Relaxed surfaces of RbCsHf4Zr4N10 (Pmc21)

Miller indices refer to the conventional cell with roughly a = 3.2 Å, b = 5.6 Å, c = 29.8 Å. A slab's termination, or an adsorbate's site, needn't be the most stable one. Unless it was free, the lattice is the bulk crystal's, which may come from another functional.

A (001) slab (4 Cs, 16 Hf, 40 N, 4 Rb and 16 Zr atoms), relaxed in r2SCAN+rVV10 with the first 60 atoms held:
80
Lattice="6.5033 0 0 3.2473 5.6345 0 0 0 46.1094" pbc="T T F"
N 1.618 0.935 13.012
N 4.865 0.933 13.01
N 3.238 3.75 13.01
N 6.493 3.752 13.012
Zr 4.866 2.812 14.384
Zr 8.119 2.812 14.385
Zr 6.491 5.63 14.385
Zr 9.741 5.629 14.384
N 3.241 1.873 15.558
N 6.492 1.873 15.557
N 4.865 4.69 15.557
N 8.116 4.69 15.558
Zr 1.616 0.934 16.948
Zr 4.867 0.934 16.947
Zr 3.239 3.751 16.947
Zr 6.491 3.751 16.948
N 3.243 1.874 18.347
N 6.49 1.871 18.349
N 4.862 4.689 18.349
N 8.118 4.691 18.347
Hf 4.863 2.81 19.735
Hf 8.118 2.812 19.74
Hf 6.49 5.63 19.74
Hf 9.738 5.627 19.735
N 1.619 0.935 20.712
N 4.865 0.932 20.726
N 3.237 3.749 20.726
N 6.494 3.753 20.712
Rb 3.249 1.877 23.046
Rb 8.124 4.695 23.046
Cs 6.5 1.877 23.063
Cs 4.872 4.694 23.063
N 0.007 0.004 25.5
N 3.263 0.007 25.485
N 1.635 2.824 25.485
N 4.882 2.821 25.5
Hf 1.638 0.946 26.438
Hf 4.885 0.944 26.435
Hf 3.257 3.761 26.435
Hf 6.513 3.764 26.438
N 3.257 1.882 27.868
N 6.513 1.885 27.867
N 4.885 4.702 27.867
N 8.133 4.7 27.868
Zr 0.009 0.005 29.241
Zr 3.26 0.005 29.242
Zr 1.632 2.822 29.242
Zr 4.884 2.823 29.241
N 1.634 0.944 30.414
N 4.886 0.944 30.413
N 3.258 3.762 30.413
N 6.51 3.762 30.414
Zr 3.26 1.884 31.804
Zr 6.511 1.884 31.803
Zr 4.883 4.701 31.803
Zr 8.135 4.701 31.804
N 1.633 0.943 33.204
N 4.888 0.946 33.206
N 3.26 3.763 33.206
N 6.508 3.761 33.204
Cs 4.868 0.935 8.248
Rb 4.863 4.69 8.373
N 4.866 2.823 10.634
N 3.247 5.624 10.635
N 6.48 5.624 10.634
N 8.117 2.812 10.658
Hf 3.231 1.877 11.527
Hf 6.501 1.878 11.528
Hf 8.115 4.679 11.528
Hf 4.864 4.69 11.608
Hf 3.262 0.005 34.57
Hf 0.011 0.018 34.664
Hf 1.624 2.817 34.664
Hf 4.896 2.817 34.664
N 3.26 1.874 35.572
N 6.512 1.884 35.555
N 4.893 4.706 35.573
N 8.126 4.706 35.572
Rb 3.262 0.013 37.772
Cs 3.258 3.766 37.889

A (112) slab (8 Cs, 32 Hf, 80 N, 8 Rb and 32 Zr atoms), relaxed in r2SCAN+rVV10 with the first 88 atoms held:
160
Lattice="6.5033 0 0 -3.2473 30.2421 0 0 0 31.153" pbc="T T F"
N 0.001 10.852 12.591
N 3.258 10.865 12.597
Hf 0.001 1.528 12.736
Hf 3.257 1.531 12.739
N -1.638 18.059 12.994
N 1.61 18.058 12.991
Cs -1.631 28.284 13.024
Rb 1.621 28.267 13.021
Hf 1.631 9.717 13.335
Hf 4.879 9.722 13.334
Hf -0.013 24.845 13.324
Hf 3.235 24.84 13.321
N 0.002 5.437 13.477
N 3.254 5.438 13.477
Hf -0.018 16.48 13.647
Hf 3.238 16.476 13.649
Zr -1.64 21.927 13.726
Zr 1.611 21.926 13.726
N 1.629 2.76 13.927
N 4.877 2.762 13.925
N 0.004 8.18 13.999
N 3.252 8.179 13.996
N 3.255 0.244 14.406
N -0.002 0.26 14.406
N -1.644 15.368 14.392
N 1.613 15.383 14.398
N -0.015 20.386 14.39
N 3.237 20.385 14.389
N -1.637 25.624 14.429
N 1.609 25.639 14.428
Zr 1.627 6.628 14.659
Zr 4.879 6.629 14.659
Cs -0.006 12.813 14.872
Rb 3.246 12.796 14.868
N -0.013 23.127 14.91
N 3.234 23.129 14.908
Zr 0.001 3.935 15.104
Zr 3.251 3.936 15.104
Zr -1.641 19.059 15.094
Zr 1.61 19.058 15.094
N 1.63 10.341 15.365
N 4.876 10.327 15.359
Hf 1.629 1.006 15.506
Hf 4.876 1.003 15.503
N -0.018 17.533 15.759
N 3.237 17.534 15.762
Rb -0.007 27.742 15.789
Cs 3.244 27.759 15.792
Hf 0.003 9.192 16.103
Hf 3.252 9.197 16.102
Hf -1.641 24.32 16.092
Hf 1.607 24.316 16.089
N 1.626 4.913 16.245
N 4.877 4.912 16.245
Hf -1.646 15.955 16.415
Hf 1.61 15.951 16.417
Zr -0.016 21.401 16.494
Zr 3.235 21.402 16.494
N 0.001 2.235 16.695
N 3.249 2.237 16.693
N 1.624 7.654 16.764
N 4.88 7.655 16.767
N 3.231 14.843 17.16
N -0.015 14.858 17.166
N -1.643 19.861 17.158
N 1.609 19.86 17.157
N -0.019 25.114 17.196
N 3.238 25.099 17.197
N -1.621 29.962 17.174
N 1.626 29.978 17.174
Zr -0.001 6.103 17.427
Zr 3.251 6.104 17.427
Rb 1.618 12.271 17.636
Cs 4.87 12.288 17.639
N -1.641 22.602 17.678
N 1.606 22.604 17.676
Zr 1.623 3.411 17.872
Zr 4.876 3.41 17.872
Zr -0.018 18.533 17.862
Zr 3.235 18.534 17.862
N 0.002 9.816 18.133
N 3.248 9.802 18.127
Hf 0.001 0.481 18.274
Hf 3.248 0.478 18.271
N -1.646 17.009 18.527
N 1.609 17.009 18.53
Rb -1.635 27.218 18.557
Cs 1.616 27.234 18.56
Cs 1.737 1.49 6.534
Zr -1.641 22.883 8.425
Zr 1.612 22.883 8.426
N -0.014 21.394 8.834
N 3.236 21.394 8.833
N 0.039 1.599 8.937
N 3.224 1.82 8.883
N -0.015 24.128 9.402
N 3.238 24.129 9.399
Zr -1.641 20.084 9.654
Zr 1.611 20.077 9.654
Rb 3.177 29.192 9.753
Hf 4.882 2.123 9.971
Hf 1.629 2.139 10.053
N -0.011 18.593 10.264
N 3.234 18.593 10.263
Hf -1.637 25.139 10.647
Hf 1.608 25.144 10.648
Cs 1.615 12.15 10.653
Zr -0.014 22.408 10.985
Zr 3.237 22.409 10.985
Hf -1.641 17.191 11.056
Hf 1.611 17.161 11.06
N 0.003 3.397 11.325
N 3.254 3.38 11.374
N 4.89 0.813 11.623
N -0.027 15.995 11.589
N 3.248 15.995 11.588
N -1.641 20.913 11.619
N 1.612 20.912 11.617
N -0.013 26.087 11.587
N 3.235 26.109 11.574
N 1.62 0.809 11.656
Rb 4.857 13.318 11.779
N -1.643 23.67 12.135
N 1.615 23.671 12.136
Zr 1.629 4.337 12.444
Zr 4.878 4.33 12.433
Zr -0.013 19.601 12.372
Zr 3.235 19.599 12.374
Hf 4.872 8.75 18.849
Hf 1.63 8.758 18.851
Hf -0.022 23.883 18.881
Hf 3.241 23.879 18.883
N -0.002 4.363 19.024
N 3.25 4.363 19.023
Hf -0.012 15.353 19.189
Hf 3.23 15.38 19.15
N 1.624 1.679 19.378
N 4.876 1.669 19.387
N -0.001 7.134 19.527
N 3.251 7.145 19.535
N -1.642 24.641 19.76
N 1.609 24.599 19.777
N 1.625 14.338 19.881
N 4.845 14.392 19.924
Zr 1.626 5.538 20.145
Zr 4.875 5.537 20.145
Zr -0.001 2.84 20.531
Zr 3.25 2.84 20.533
Rb 0.009 11.729 20.779
N 1.611 9.19 20.938
N 4.891 9.189 20.934
Hf -0.001 7.966 21.441
Hf 3.251 8.005 21.442
N 1.624 3.79 21.765
N 4.876 3.79 21.765
Cs 3.252 12.975 21.871
N 1.629 6.548 22.238
N 4.873 6.549 22.239
Zr -0.001 5.034 22.676
Zr 3.25 5.045 22.675

A (010) slab (4 Cs, 16 Hf, 40 N, 4 Rb and 16 Zr atoms), relaxed in r2SCAN+rVV10 with the first 46 atoms held:
80
Lattice="3.2538 0 0 0 29.7126 0 0 0 31.3734" pbc="T T F"
Hf 1.627 3.358 12.861
Zr 1.627 8.712 12.862
N 1.627 12.469 12.858
Hf 1.627 18.214 12.881
Zr 1.627 23.568 12.881
N 1.627 27.326 12.885
Rb 0 0.051 13.808
N 0 4.75 13.801
N 0 7.54 13.799
Hf 0 11.516 13.795
N 0 17.242 13.817
Zr 0 21.006 13.821
N 0 24.942 13.818
N 1.627 2.371 14.734
Zr 1.627 6.15 14.738
N 1.627 10.087 14.735
Cs 1.627 14.891 14.75
N 1.627 19.604 14.762
N 1.627 22.397 14.759
Hf 1.627 26.376 14.758
Hf 0 3.362 15.673
Zr 0 8.713 15.676
N 0 12.454 15.679
Hf 0 18.219 15.701
Zr 0 23.569 15.697
N 0 27.31 15.694
Cs 1.627 0.034 16.623
N 1.627 4.748 16.612
N 1.627 7.541 16.614
Hf 1.627 11.519 16.616
N 1.627 17.228 16.639
Zr 1.627 21.007 16.636
N 1.627 24.943 16.638
N 0 2.386 17.556
Zr 0 6.15 17.553
N 0 10.086 17.555
Rb 0 14.908 17.565
N 0 19.606 17.572
N 0 22.396 17.574
Hf 0 26.372 17.578
Hf 1.627 3.358 18.492
Zr 1.627 8.712 18.492
N 1.627 12.469 18.489
Hf 1.627 18.214 18.512
Zr 1.627 23.568 18.512
N 1.627 27.326 18.516
Zr 0 21.116 8.441
N 1.627 22.503 9.112
N 1.627 19.715 9.151
Cs 1.627 1.337 9.873
N 0 12.208 10.157
Hf 0 18.458 10.189
Zr 0 23.645 10.162
N 1.627 17.371 10.915
Hf 1.627 11.465 10.992
Zr 1.627 21.082 11.03
N 1.627 24.979 11.087
Rb 0 14.773 11.18
N 0 2.531 11.872
N 0 19.622 11.931
N 0 22.421 11.927
N 0 9.87 12.048
Hf 0 26.243 12.079
Hf 0 11.386 19.295
N 0 24.727 19.326
N 0 4.766 19.443
N 0 7.565 19.447
N 0 17.387 19.501
Rb 0 29.629 20.193
Zr 1.627 6.226 20.344
N 1.627 10.123 20.286
Hf 1.627 26.321 20.381
N 1.627 2.515 20.459
Hf 0 3.601 21.184
Zr 0 8.789 21.212
N 0 27.064 21.216
Cs 1.627 16.193 21.5
N 1.627 4.859 22.223
N 1.627 7.646 22.261
Zr 0 6.26 22.932

A (010) slab (6 Cs, 24 Hf, 60 N, 6 Rb and 24 Zr atoms), relaxed in r2SCAN+rVV10 with the first 46 atoms held:
120
Lattice="3.2538 0 0 0 29.7126 0 0 0 37.0042" pbc="T T F"
Hf 0 3.362 15.673
Zr 0 8.713 15.676
N 0 12.454 15.679
Hf 0 18.219 15.701
Zr 0 23.569 15.697
N 0 27.31 15.694
Cs 1.627 0.034 16.623
N 1.627 4.748 16.612
N 1.627 7.541 16.614
Hf 1.627 11.519 16.616
N 1.627 17.228 16.639
Zr 1.627 21.007 16.636
N 1.627 24.943 16.638
N 0 2.386 17.556
Zr 0 6.15 17.553
N 0 10.086 17.555
Rb 0 14.908 17.565
N 0 19.606 17.572
N 0 22.396 17.574
Hf 0 26.372 17.578
Hf 1.627 3.358 18.492
Zr 1.627 8.712 18.492
N 1.627 12.469 18.489
Hf 1.627 18.214 18.512
Zr 1.627 23.568 18.512
N 1.627 27.326 18.516
Rb 0 0.051 19.439
N 0 4.75 19.432
N 0 7.54 19.43
Hf 0 11.516 19.426
N 0 17.242 19.448
N 0 24.942 19.449
Zr 0 21.006 19.451
N 1.627 2.371 20.365
Zr 1.627 6.15 20.368
N 1.627 10.087 20.366
Cs 1.627 14.891 20.381
N 1.627 19.604 20.392
N 1.627 22.397 20.39
Hf 1.627 26.376 20.389
Hf 0 3.362 21.303
Zr 0 8.713 21.307
N 0 12.454 21.31
Hf 0 18.219 21.331
Zr 0 23.569 21.328
N 0 27.31 21.325
Zr 0 21.111 8.465
N 1.627 22.489 9.141
N 1.627 19.704 9.178
Cs 1.627 2.009 9.617
N 0 12.187 10.093
Hf 0 18.464 10.208
Zr 0 23.627 10.188
Hf 1.627 11.454 10.941
Rb 0 14.771 10.928
N 1.627 17.349 10.923
Zr 1.627 21.078 11.061
N 1.627 24.953 11.1
N 0 2.708 11.856
N 0 19.616 11.948
N 0 22.421 11.961
N 0 9.954 12.092
Hf 0 26.225 12.066
N 1.627 12.462 12.811
Hf 1.627 3.415 12.931
Hf 1.627 18.167 12.897
Zr 1.627 23.574 12.932
N 1.627 27.292 12.863
Zr 1.627 8.851 12.98
Rb 0 0.092 13.263
Hf 0 11.574 13.731
N 0 7.558 13.829
N 0 17.268 13.805
Zr 0 21.001 13.835
N 0 24.98 13.803
N 0 4.771 13.963
Cs 1.627 14.863 14.456
N 1.627 2.364 14.699
Zr 1.627 6.125 14.72
N 1.627 10.076 14.726
N 1.627 19.604 14.739
N 1.627 22.384 14.786
Hf 1.627 26.428 14.777
N 1.627 7.528 22.218
Hf 1.627 11.572 22.227
N 1.627 4.747 22.265
N 1.627 17.221 22.305
Zr 1.627 20.982 22.284
N 1.627 24.932 22.278
Cs 1.627 0.006 22.548
N 0 19.627 23.041
N 0 2.411 23.199
Zr 0 6.145 23.17
N 0 10.123 23.201
N 0 22.414 23.175
Hf 0 26.431 23.274
Rb 0 14.948 23.741
Zr 1.627 23.708 24.024
Hf 1.627 3.311 24.107
Zr 1.627 8.718 24.072
N 1.627 12.436 24.141
Hf 1.627 18.271 24.073
N 1.627 27.319 24.194
Hf 0 11.368 24.939
N 0 24.811 24.912
N 0 7.565 25.043
N 0 4.76 25.056
N 0 17.565 25.149
Zr 1.627 6.222 25.943
N 1.627 10.097 25.904
N 1.627 2.492 26.082
Hf 1.627 26.311 26.064
Rb 0 29.627 26.077
Hf 0 3.608 26.797
Zr 0 8.771 26.816
N 0 27.044 26.912
Cs 1.627 16.865 27.387
N 1.627 4.848 27.826
N 1.627 7.633 27.863
Zr 0 6.255 28.539

A (101) slab (8 Cs, 32 Hf, 80 N, 8 Rb and 32 Zr atoms), relaxed in r2SCAN+rVV10 with the first 60 atoms held:
160
Lattice="5.6307 0 0 0 29.8902 0 0 0 29.1666" pbc="T T F"
N 0.008 1.68 12.356
N 2.802 16.61 12.354
Hf 1.891 2.612 12.458
Hf 0.929 17.554 12.457
N 3.762 4.034 12.613
N 4.679 18.978 12.613
Zr 0.011 5.398 12.763
Zr 2.806 20.344 12.763
N 1.888 6.565 12.89
N 0.928 21.509 12.89
Zr 3.765 7.947 13.042
Zr 4.682 22.891 13.042
N 1.886 9.338 13.194
N 0.925 24.285 13.194
Hf 0.014 10.717 13.345
Hf 2.806 25.667 13.346
N 3.761 11.688 13.451
N 4.678 26.648 13.453
Rb 1.879 14.009 13.706
Cs 0.937 28.971 13.707
N 2.829 1.487 13.971
N 5.623 16.448 13.973
Hf 4.702 2.432 14.074
Hf 3.739 17.38 14.075
N 0.951 3.855 14.23
N 1.868 18.802 14.231
Zr 2.825 5.222 14.38
Zr 5.62 20.166 14.38
N 4.703 6.387 14.508
N 3.743 21.333 14.508
Zr 0.949 7.769 14.659
Zr 1.866 22.715 14.659
N 4.706 9.163 14.812
N 3.745 24.106 14.811
Hf 2.825 10.545 14.963
Hf 5.617 25.485 14.962
N 0.953 11.525 15.07
N 1.87 26.456 15.069
Cs 4.694 13.848 15.325
Rb 3.752 28.777 15.323
N 0.008 1.326 15.59
N 2.802 16.255 15.588
Hf 1.891 2.258 15.692
Hf 0.929 17.2 15.692
N 3.762 3.68 15.848
N 4.679 18.623 15.848
Zr 0.011 5.044 15.997
Zr 2.806 19.99 15.997
N 1.888 6.21 16.125
N 0.928 21.155 16.125
Zr 3.765 7.592 16.276
Zr 4.682 22.537 16.276
N 1.886 8.984 16.429
N 0.925 23.931 16.429
Hf 0.014 10.363 16.58
Hf 2.806 25.313 16.58
N 3.761 11.334 16.686
N 4.678 26.293 16.688
Rb 1.879 13.654 16.94
Cs 0.937 28.616 16.942
Rb 2.894 26.28 6.059
Cs 4.814 14.263 7.616
Zr 0.713 8.481 8.429
Zr 2.059 23.386 8.435
N 3.792 24.559 8.547
N 1.746 26.837 8.455
N 4.628 9.695 8.56
N 1.097 12.13 8.57
Hf 2.797 11.028 8.684
Hf 0 25.884 8.665
N 0.213 2.383 9.04
N 2.571 17.039 9.088
Hf 2.002 3.148 9.417
Hf 0.841 18.012 9.41
Cs 0.892 29.447 9.423
N 3.767 4.454 9.591
Zr 5.489 5.682 9.601
N 4.667 19.322 9.575
Zr 2.955 20.628 9.609
N 1.785 6.971 9.658
N 1.017 21.868 9.67
Zr 3.744 8.315 9.924
Zr 4.696 23.212 9.929
N 1.848 9.7 9.98
Hf 0.042 11.138 10.026
Rb 1.903 14.448 10.031
N 0.949 24.577 10.008
Hf 2.782 26.033 10.025
N 3.736 12.023 10.131
N 4.716 26.9 10.13
N 2.834 1.884 10.688
Hf 4.788 2.786 10.717
N 5.612 16.783 10.686
Hf 3.654 17.682 10.684
N 0.996 4.242 11.007
N 1.829 19.129 10.955
Zr 2.771 5.632 11.075
Zr 0.039 20.526 11.072
N 4.691 6.743 11.288
N 3.772 21.665 11.303
Zr 0.9 8.146 11.468
Zr 1.907 23.063 11.479
N 4.657 9.51 11.641
N 3.785 24.425 11.64
Rb 3.745 29.199 11.67
Hf 2.813 10.908 11.792
N 0.943 11.871 11.83
Cs 4.696 14.25 11.837
Hf 5.63 25.859 11.776
N 1.885 26.788 11.804
N 2.842 1.166 17.222
N 5.607 16.134 17.24
Hf 4.722 2.09 17.256
Hf 3.716 17.032 17.27
N 0.917 3.53 17.41
N 1.884 18.496 17.401
Zr 2.796 4.805 17.548
Zr 0.008 19.772 17.531
N 4.682 6.05 17.754
Zr 0.963 7.394 17.831
N 3.769 21.032 17.752
Zr 1.853 22.393 17.829
N 4.749 8.798 18.042
N 3.71 23.792 18.107
Hf 2.897 10.238 18.318
N 0.954 11.14 18.339
Hf 5.541 25.227 18.346
N 1.86 26.14 18.36
N 0.013 0.954 18.857
N 2.797 15.967 18.867
Rb 3.731 28.444 18.894
Hf 0.854 16.833 19.041
Hf 1.954 1.816 19.052
N 3.744 3.314 19.134
N 4.673 18.348 19.091
N 1.813 5.817 19.299
N 0.964 20.787 19.292
Zr 5.542 4.783 19.357
Zr 3.551 7.24 19.405
Zr 2.894 19.793 19.356
Zr 4.931 22.226 19.431
N 1.853 8.595 19.487
Cs 4.725 13.457 19.469
N 0.97 23.602 19.457
Hf 0.097 9.853 19.578
Hf 2.742 24.883 19.607
N 3.943 10.662 20.045
N 4.475 25.9 19.961
Hf 4.752 1.882 20.349
Hf 3.645 16.929 20.372
N 3.023 0.848 20.476
N 0.879 3.243 20.528
N 1.939 18.289 20.523
Zr 2.673 4.507 20.628
N 5.438 16.107 20.601
Zr 0.122 19.452 20.639
N 4.277 5.829 20.778
N 4.168 20.794 20.765
Cs 0.861 28.003 21.214
Rb 2.785 9.623 22.245

A (011) slab (4 Cs, 16 Hf, 40 N, 4 Rb and 16 Zr atoms), relaxed in r2SCAN+rVV10 with the first 44 atoms held:
80
Lattice="3.2538 0 0 0 30.2414 0 0 0 31.1113" pbc="T T F"
N 1.627 4.249 12.557
Hf 1.627 13.588 12.702
Rb 0 17.093 13.005
N 0 27.303 12.987
Hf 0 5.398 13.295
Hf 1.627 20.518 13.319
N 1.627 9.678 13.442
Hf 1.627 28.887 13.643
Zr 0 23.436 13.722
N 0 12.354 13.892
N 1.627 6.934 13.959
N 1.627 14.87 14.366
N 0 19.738 14.419
N 1.627 24.978 14.385
N 0 29.979 14.389
Zr 0 8.486 14.623
Cs 1.627 2.305 14.848
N 1.627 22.235 14.908
Zr 1.627 11.179 15.069
Zr 0 26.304 15.089
N 0 4.789 15.327
Hf 0 14.108 15.464
Cs 1.627 17.601 15.774
N 1.627 27.83 15.757
Hf 1.627 5.918 16.066
Hf 0 21.048 16.088
N 0 10.202 16.208
Hf 0 29.408 16.415
Zr 1.627 23.961 16.488
N 0 7.461 16.73
N 1.627 12.879 16.654
N 0 15.38 17.14
N 1.627 0.278 17.158
N 1.627 20.249 17.195
N 0 25.501 17.151
Zr 1.627 9.011 17.389
Rb 0 2.846 17.611
N 0 22.76 17.669
Zr 0 11.704 17.834
Zr 1.627 26.828 17.854
N 1.627 5.298 18.089
Hf 1.627 14.636 18.235
Rb 0 18.142 18.537
N 0 28.352 18.519
Zr 0 22.47 8.432
N 1.627 23.959 8.839
N 1.627 13.593 9.011
Cs 1.627 16.213 9.388
N 1.627 21.218 9.405
Zr 0 25.28 9.652
Hf 0 12.978 9.982
N 1.627 26.771 10.264
Hf 0 20.208 10.651
Zr 1.627 22.945 10.984
Hf 0 28.192 11.054
N 1.627 11.723 11.326
Rb 0 2.211 11.423
N 0 14.334 11.605
N 1.627 19.234 11.584
N 0 24.448 11.613
N 1.627 29.383 11.579
N 0 21.685 12.131
Zr 0 10.779 12.403
Zr 1.627 25.764 12.369
Hf 0 6.347 18.812
Hf 1.627 21.465 18.879
N 1.627 10.749 18.986
Hf 1.627 30.033 19.159
N 0 13.429 19.343
N 1.627 7.967 19.492
N 0 0.83 19.832
N 0 20.733 19.763
Zr 0 9.572 20.106
Zr 1.627 12.27 20.494
N 0 5.913 20.903
Cs 1.627 3.034 21.175
Hf 1.627 7.129 21.402
N 0 11.318 21.725
N 0 8.558 22.198
Zr 1.627 10.069 22.637

A (011) slab (6 Cs, 24 Hf, 60 N, 6 Rb and 24 Zr atoms), relaxed in r2SCAN+rVV10 with the first 44 atoms held:
120
Lattice="3.2538 0 0 0 30.2414 0 0 0 36.6436" pbc="T T F"
N 0 4.789 15.327
Hf 0 14.108 15.464
Cs 1.627 17.601 15.774
N 1.627 27.83 15.757
Hf 1.627 5.918 16.066
Hf 0 21.048 16.088
N 0 10.202 16.208
Hf 0 29.408 16.415
Zr 1.627 23.961 16.488
N 0 7.461 16.73
N 1.627 12.879 16.654
N 0 15.38 17.14
N 1.627 0.278 17.158
N 1.627 20.249 17.195
N 0 25.501 17.151
Zr 1.627 9.011 17.389
Rb 0 2.846 17.611
N 0 22.76 17.669
Zr 0 11.704 17.834
Zr 1.627 26.828 17.854
N 1.627 5.298 18.089
Hf 1.627 14.636 18.235
Rb 0 18.142 18.537
N 0 28.352 18.519
Hf 0 6.446 18.827
Hf 1.627 21.567 18.851
N 1.627 10.727 18.974
Hf 1.627 29.935 19.175
Zr 0 24.485 19.255
N 0 13.403 19.425
N 1.627 7.983 19.492
N 0 0.786 19.922
N 1.627 15.918 19.898
N 1.627 26.026 19.917
N 0 20.786 19.952
Zr 0 9.535 20.155
Cs 1.627 3.353 20.381
N 1.627 23.283 20.44
Zr 1.627 12.227 20.601
Zr 0 27.353 20.621
N 0 5.838 20.859
Hf 0 15.156 20.997
Cs 1.627 18.65 21.306
N 1.627 28.878 21.29
Zr 0 22.543 8.464
N 1.627 24.023 8.879
N 1.627 13.564 8.957
Cs 1.627 16.183 9.152
N 1.627 21.282 9.428
Zr 0 25.347 9.69
Hf 0 12.976 9.953
N 1.627 26.842 10.3
Hf 0 20.271 10.663
Zr 1.627 22.998 11.024
Hf 0 28.253 11.06
Rb 0 2.316 11.292
N 1.627 11.783 11.331
N 0 14.393 11.531
N 1.627 19.272 11.573
N 1.627 29.478 11.59
N 0 24.486 11.655
N 0 21.714 12.165
Zr 0 10.837 12.438
Zr 1.627 25.815 12.383
N 1.627 4.372 12.579
Hf 1.627 13.68 12.635
Rb 0 17.06 12.663
N 0 27.374 12.98
Hf 0 5.385 13.34
Hf 1.627 20.489 13.366
N 1.627 9.717 13.472
Hf 1.627 28.986 13.646
Zr 0 23.442 13.754
N 0 12.382 13.893
N 1.627 6.977 14.099
N 1.627 14.877 14.37
N 0 19.713 14.411
N 1.627 24.987 14.424
N 0 29.997 14.409
Cs 1.627 2.295 14.608
Zr 0 8.444 14.592
N 1.627 22.21 14.885
Zr 1.627 11.19 15.116
Zr 0 26.34 15.123
Hf 1.627 6.926 21.578
N 0 11.196 21.715
Hf 0 22.046 21.671
Hf 0 0.276 21.957
Zr 1.627 24.971 22.051
N 1.627 13.916 22.197
N 0 8.456 22.291
N 1.627 1.376 22.694
N 0 16.344 22.746
N 0 26.621 22.688
N 1.627 21.266 22.761
Zr 1.627 9.978 22.903
N 0 23.842 22.976
Zr 1.627 28.015 23.25
Zr 0 12.671 23.334
Rb 0 3.854 23.403
N 1.627 6.248 23.602
Hf 1.627 15.408 23.705
N 0 29.353 23.932
Hf 0 7.309 24.332
Hf 1.627 22.655 24.366
N 1.627 11.688 24.492
Hf 1.627 0.797 24.69
Rb 0 19.536 24.778
N 0 14.353 24.902
N 1.627 8.912 25.007
N 0 22.062 25.341
N 0 1.788 25.407
Zr 0 10.518 25.613
Zr 1.627 13.192 26.02
N 0 6.841 26.421
Cs 1.627 4.029 26.826
Hf 1.627 8.079 26.918
N 0 12.241 27.25
N 0 9.486 27.708
Zr 1.627 11.002 28.157

A (012) slab (4 Cs, 16 Hf, 40 N, 4 Rb and 16 Zr atoms), relaxed in r2SCAN+rVV10 with the first 39 atoms held:
80
Lattice="3.2538 0 0 0 31.7751 0 0 0 29.0297" pbc="T T F"
N 1.627 22.434 12.165
N 0 24.989 12.194
Hf 1.627 0.542 12.428
N 0 12.368 12.942
N 1.627 15.082 12.915
N 0 1.747 12.973
Cs 1.627 4.355 12.978
N 0 6.885 13.017
N 0 17.629 12.959
Hf 1.627 8.125 13.548
Zr 0 26.963 13.455
Hf 1.627 24.02 13.566
N 1.627 28.597 13.84
N 0 9.76 13.933
Rb 0 20.592 13.853
Hf 1.627 17.088 14.166
Zr 1.627 11.402 14.312
Zr 0 14.131 14.282
Zr 0 30.026 14.301
N 1.627 31.644 14.694
N 0 23.443 14.786
N 1.627 25.986 14.832
Hf 0 1.538 15.067
N 1.627 2.762 15.606
Rb 0 5.369 15.605
N 1.627 7.867 15.648
N 1.627 13.367 15.574
N 0 16.08 15.552
N 1.627 18.64 15.58
Zr 1.627 27.962 16.087
Hf 0 9.126 16.175
Hf 0 25.023 16.201
Cs 1.627 21.575 16.492
N 0 29.594 16.472
N 1.627 10.755 16.562
Hf 0 18.08 16.795
Zr 0 12.398 16.945
Zr 1.627 15.128 16.915
Zr 1.627 31.022 16.933
Zr 0 25.073 8.442
N 1.627 26.611 8.563
Zr 0 28.064 9.125
N 1.627 29.663 9.454
N 1.627 24.007 9.634
Rb 0 3.414 9.813
Hf 0 31.184 9.975
N 1.627 0.718 10.292
N 1.627 16.942 10.378
Cs 1.627 19.445 10.363
N 1.627 5.99 10.466
N 0 14.169 10.571
Zr 1.627 26 10.85
Hf 0 7.092 10.956
Hf 0 23.227 11.037
N 0 27.599 11.2
Hf 0 16.215 11.278
N 1.627 9 11.408
Zr 1.627 13.442 11.486
Zr 1.627 29.029 11.712
Zr 0 10.314 11.836
N 0 30.665 12.003
N 0 26.99 17.192
N 0 0.7 17.291
N 1.627 24.433 17.42
Hf 1.627 2.582 17.662
N 0 3.694 18.14
N 0 14.323 18.239
N 1.627 17.054 18.208
N 0 8.949 18.318
N 0 19.531 18.39
Hf 1.627 10.227 18.604
Hf 1.627 26.066 18.76
Cs 1.627 6.22 18.99
N 0 11.734 19.224
Hf 1.627 18.771 19.373
Zr 1.627 13.272 19.471
Rb 0 23.075 19.75
Zr 0 15.935 19.769
N 0 25.664 19.831
N 1.627 14.995 20.614
